Relaxed structures: I4/mmm MoSi2(110) on R-3m Ba2NF(0001)

3 cells of MoSi2(110) on 4 of Ba2NF(0001), with [3-31] along [1-210]; the film is strained by +1.7% and +1.5% in the plane and −0.4% along its normal. The learned potential PET-MAD placed the film on the substrate, for up to three pairs of terminations. DFT then relaxed up to 6 Å on each side of the interface, with the rest of the substrate held and the rest of the film rigid, and the same atoms of each slab alone.

The interface (32 Ba, 16 F, 18 Mo, 16 N and 36 Si atoms), relaxed in r2SCAN+rVV10:
118
Lattice="-7.9535 0 0 3.9768 -6.888 0 0 0 51.84" pbc="T T F"
F -0.02 -4.599 6.504
F -2.008 -1.155 6.504
Ba 1.927 -5.778 7.766
Ba -0.062 -2.334 7.766
Ba -1.95 -5.724 7.859
Ba -3.938 -2.28 7.859
N -2.002 -3.446 9.25
N -3.991 -0.003 9.25
N 3.967 -6.882 9.482
N 1.979 -3.438 9.482
Ba 0.028 -4.571 10.824
Ba -1.96 -1.127 10.824
Ba -4.001 -4.602 10.866
Ba -5.99 -1.158 10.866
F -1.988 -5.74 12.726
F 1.988 -5.74 12.726
F -3.977 -2.296 12.726
F 0 -2.296 12.726
Ba -1.988 -3.444 14.509
Ba 1.988 -3.444 14.509
Ba -3.977 0 14.509
Ba 0 0 14.509
N -3.977 -4.592 16.011
N 0 -4.592 16.011
N -5.965 -1.148 16.011
N -1.988 -1.148 16.011
Ba -1.988 -5.74 17.513
Ba 1.988 -5.74 17.513
Ba -3.977 -2.296 17.513
Ba 0 -2.296 17.513
F -1.988 -3.444 19.296
F 1.988 -3.444 19.296
F -3.977 0 19.296
F 0 0 19.296
Ba -3.977 -4.592 21.078
Ba 0 -4.592 21.078
Ba -5.965 -1.148 21.078
Ba -1.988 -1.148 21.078
N -1.988 -5.74 22.581
N 1.988 -5.74 22.581
N -3.977 -2.296 22.581
N 0 -2.296 22.581
Ba -1.988 -3.444 24.083
Ba 1.988 -3.444 24.083
Ba -3.977 0 24.083
Ba 0 0 24.083
F -3.977 -4.592 25.865
F 0 -4.592 25.865
F -5.965 -1.148 25.865
F -1.988 -1.148 25.865
Ba 1.99 -5.753 27.657
Ba -1.976 -5.75 27.653
Ba -3.967 -2.297 27.657
Ba 0.007 -2.307 27.756
N -0.001 -6.887 28.874
N -1.987 -3.446 29.249
N 3.975 -6.885 29.261
N -5.95 -3.455 29.251
Ba -3.97 -4.604 30.652
Ba 0.009 -4.609 30.734
Ba -5.947 -1.153 30.728
Ba -1.988 -1.155 30.74
F 0.016 -2.302 31.983
F -3.976 -0.003 32.028
Si 2.637 -6.856 34.163
Mo -3.966 -4.594 34.247
Si -1.393 -4.595 34.158
Si 1.413 -4.595 34.156
Si -5.302 -2.299 34.188
Si -2.618 -2.334 34.167
Mo 0.033 -2.289 34.189
Si -6.609 -0.002 34.188
Mo -3.99 -0.013 34.199
Si -0.643 -5.758 36.368
Si -3.318 -5.721 36.385
Mo 1.983 -5.75 36.412
Si -4.616 -3.469 36.385
Mo -1.962 -3.441 36.413
Si 0.662 -3.43 36.364
Mo -5.955 -1.151 36.415
Si -0.64 -1.167 36.366
Si -3.315 -1.136 36.37
Si 2.653 -6.881 38.643
Mo -3.967 -4.595 38.643
Si -1.318 -4.583 38.643
Si 1.339 -4.607 38.642
Si -5.298 -2.288 38.647
Si -2.632 -2.309 38.644
Mo 0.011 -2.298 38.647
Si -6.612 -0.015 38.647
Mo -3.968 -0.004 38.648
Si -0.647 -5.764 40.89
Si -3.312 -5.721 40.89
Mo 2 -5.744 40.889
Si -4.624 -3.468 40.89
Mo -1.977 -3.449 40.889
Si 0.664 -3.425 40.89
Mo -5.954 -1.153 40.889
Si -0.647 -1.172 40.89
Si -3.312 -1.129 40.89
Si 2.653 -6.873 43.143
Mo -3.965 -4.595 43.1
Si -1.324 -4.577 43.143
Si 1.344 -4.609 43.141
Si -5.301 -2.281 43.143
Si -2.633 -2.313 43.141
Mo 0.012 -2.299 43.1
Si -6.609 -0.017 43.141
Mo -3.965 -0.003 43.1
Mo 2.002 -5.737 45.267
Mo -1.975 -3.441 45.267
Mo -5.951 -1.145 45.267
Si -0.639 -5.758 45.353
Si -3.31 -5.72 45.354
Si -4.616 -3.462 45.353
Si 0.667 -3.424 45.354
Si -0.639 -1.166 45.353
Si -3.31 -1.128 45.354

The strained slab of I4/mmm MoSi2(110) alone (18 Mo and 36 Si atoms), relaxed in r2SCAN+rVV10:
54
Lattice="-7.9535 0 0 3.9768 -6.888 0 0 0 25.6" pbc="T T F"
Si -1.365 -4.601 7.184
Si 1.387 -4.592 7.184
Si -5.342 -2.305 7.184
Si -2.59 -2.296 7.184
Si -6.566 0 7.184
Si -1.365 -0.009 7.184
Mo -3.965 -4.597 7.271
Mo 0.011 -2.301 7.271
Mo -3.965 -0.005 7.271
Si -0.636 -5.764 9.401
Si -3.319 -5.725 9.401
Mo 2 -5.745 9.442
Si -4.613 -3.469 9.401
Mo -1.977 -3.449 9.442
Si 0.658 -3.429 9.401
Mo -5.954 -1.153 9.442
Si -0.636 -1.173 9.401
Si -3.319 -1.133 9.401
Si 2.658 -6.882 11.668
Mo -3.965 -4.597 11.672
Si -1.319 -4.586 11.668
Si 1.342 -4.608 11.669
Si -5.296 -2.29 11.668
Si -2.635 -2.312 11.669
Mo 0.011 -2.301 11.672
Si -6.611 -0.016 11.669
Mo -3.965 -0.005 11.672
Si -0.646 -5.766 13.915
Si -3.311 -5.722 13.915
Mo 2.001 -5.746 13.914
Si -4.622 -3.47 13.915
Mo -1.976 -3.45 13.914
Si 0.666 -3.426 13.915
Mo -5.952 -1.154 13.914
Si -0.646 -1.174 13.915
Si -3.311 -1.13 13.915
Mo -3.963 -4.596 16.125
Mo 0.014 -2.3 16.125
Mo -3.963 -0.004 16.125
Si 2.654 -6.875 16.167
Si -1.322 -4.579 16.167
Si 1.346 -4.61 16.166
Si -5.299 -2.283 16.167
Si -2.631 -2.314 16.166
Si -6.608 -0.018 16.166
Mo 2.004 -5.739 18.292
Mo -1.973 -3.443 18.292
Mo -5.95 -1.147 18.292
Si -0.637 -5.759 18.377
Si -3.308 -5.721 18.379
Si -4.614 -3.463 18.377
Si 0.668 -3.425 18.379
Si -0.637 -1.167 18.377
Si -3.308 -1.129 18.379
